Relaxed structures from a DFT study of these cases:
- W in place of one Ta atom in the top plane of the Ta(110) surface
- W in place of one Ta atom 2.2 Å below the Ta(110) surface
- W in place of one Ta atom 4.6 Å below the Ta(110) surface

They can include metastable forms, forms that only their symmetry keeps from distorting, and reference structures, such as a clean host or a free molecule. Many lattices were held, and may come from another functional. Learned potentials proposed many of the starting structures, and made any amorphous part.

A slab (47 Ta and 1 W atoms), relaxed in rev-vdW-DF2 with the first 16 atoms held:
48
Lattice="8.0841 0 0 -2.6947 7.6218 0 0 0 25.2" pbc="T T F"
Ta 4.042 0 5.5
Ta 6.737 0.953 5.5
Ta 1.347 1.906 5.5
Ta 4.042 2.858 5.5
Ta -1.347 3.811 5.5
Ta 1.347 4.764 5.5
Ta 4.042 5.716 5.5
Ta -1.347 6.669 5.5
Ta 0 0 7.834
Ta 2.695 0.953 7.834
Ta 5.389 1.906 7.834
Ta 0 2.858 7.834
Ta 2.695 3.811 7.834
Ta 5.389 4.764 7.834
Ta 0 5.716 7.834
Ta 2.695 6.669 7.834
Ta 4.04 5.716 10.149
Ta 1.347 7.62 10.149
Ta 6.735 0.951 10.151
Ta 1.348 1.903 10.15
Ta 4.041 2.857 10.151
Ta 6.734 3.811 10.15
Ta 1.347 4.763 10.151
Ta -1.348 6.668 10.151
Ta 2.69 0.953 12.501
Ta 5.384 1.906 12.497
Ta -0.002 2.856 12.488
Ta 2.697 3.807 12.497
Ta 5.391 4.759 12.501
Ta -0.005 5.718 12.497
Ta 2.693 6.667 12.502
Ta -2.693 7.617 12.497
Ta 4.038 -0.001 14.831
Ta 6.726 0.938 14.814
Ta 1.339 1.908 14.839
Ta 4.04 2.856 14.844
Ta -1.343 3.805 14.838
Ta 1.355 4.775 14.814
Ta 4.042 5.713 14.831
Ta -1.349 6.667 14.844
W -0.003 2.856 16.974
Ta -0.006 0.056 17.075
Ta 2.715 0.933 17.076
Ta 5.444 1.919 17.075
Ta 2.635 3.792 17.075
Ta 5.364 4.777 17.075
Ta 0.001 5.655 17.075
Ta 2.692 6.666 17.074

A slab (47 Ta and 1 W atoms), relaxed in rev-vdW-DF2 with the first 16 atoms held:
48
Lattice="8.0841 0 0 -2.6947 7.6218 0 0 0 25.2" pbc="T T F"
Ta 4.042 0 5.5
Ta 6.737 0.953 5.5
Ta 1.347 1.906 5.5
Ta 4.042 2.858 5.5
Ta -1.347 3.811 5.5
Ta 1.347 4.764 5.5
Ta 4.042 5.716 5.5
Ta -1.347 6.669 5.5
Ta 0 0 7.834
Ta 2.695 0.953 7.834
Ta 5.389 1.906 7.834
Ta 0 2.858 7.834
Ta 2.695 3.811 7.834
Ta 5.389 4.764 7.834
Ta 0 5.716 7.834
Ta 2.695 6.669 7.834
Ta 6.736 0.953 10.148
Ta 4.042 2.856 10.148
Ta 1.345 4.762 10.148
Ta 4.041 5.715 10.149
Ta -1.347 6.668 10.148
Ta 4.037 0.002 10.154
Ta 1.347 1.904 10.151
Ta -1.344 3.807 10.154
Ta 2.675 0.964 12.524
Ta 5.388 1.904 12.496
Ta 0.016 2.843 12.524
Ta 2.703 3.823 12.483
Ta 5.393 4.758 12.49
Ta -0.002 5.715 12.496
Ta 2.688 6.671 12.49
Ta 5.378 7.606 12.483
Ta 6.759 0.96 14.817
W 1.345 1.903 14.812
Ta 4.016 2.847 14.816
Ta 6.722 3.818 14.817
Ta 1.344 4.736 14.817
Ta 4.04 5.714 14.82
Ta -1.349 6.692 14.816
Ta 1.358 7.61 14.817
Ta 2.651 0.979 17.016
Ta 5.387 1.903 17.046
Ta 0.038 2.827 17.016
Ta -0.002 5.714 17.046
Ta 2.709 3.833 17.073
Ta 5.396 4.755 17.062
Ta 2.683 6.673 17.062
Ta 5.37 7.595 17.073

A slab (47 Ta and 1 W atoms), relaxed in rev-vdW-DF2 with the first 16 atoms held:
48
Lattice="8.0841 0 0 -2.6947 7.6218 0 0 0 25.2" pbc="T T F"
Ta 4.042 0 5.5
Ta 6.737 0.953 5.5
Ta 1.347 1.906 5.5
Ta 4.042 2.858 5.5
Ta -1.347 3.811 5.5
Ta 1.347 4.764 5.5
Ta 4.042 5.716 5.5
Ta -1.347 6.669 5.5
Ta 0 0 7.834
Ta 2.695 0.953 7.834
Ta 5.389 1.906 7.834
Ta 0 2.858 7.834
Ta 2.695 3.811 7.834
Ta 5.389 4.764 7.834
Ta 0 5.716 7.834
Ta 2.695 6.669 7.834
Ta 1.346 1.904 10.148
Ta -1.342 3.819 10.134
Ta 1.347 4.762 10.144
Ta 4.041 5.715 10.148
Ta -1.349 6.668 10.144
Ta 1.34 7.611 10.135
Ta 6.72 0.963 10.177
Ta 4.057 2.846 10.177
Ta 2.73 0.97 12.481
W 5.388 1.903 12.477
Ta -0.038 2.837 12.481
Ta 2.668 3.827 12.484
Ta 5.382 4.721 12.481
Ta -0.001 5.715 12.488
Ta 2.699 6.708 12.481
Ta -2.671 7.602 12.484
Ta 6.719 0.962 14.775
Ta 1.346 1.904 14.805
Ta 4.056 2.845 14.775
Ta -1.343 3.818 14.819
Ta 1.349 4.759 14.81
Ta 4.041 5.714 14.804
Ta -1.352 6.669 14.81
Ta 1.339 7.611 14.819
Ta 5.388 1.904 17.046
Ta 2.694 3.808 17.04
Ta -0.001 5.715 17.048
Ta 5.387 7.62 17.04
Ta 2.693 0.958 17.05
Ta -0.001 2.85 17.051
Ta 5.382 4.759 17.051
Ta 2.7 6.669 17.05
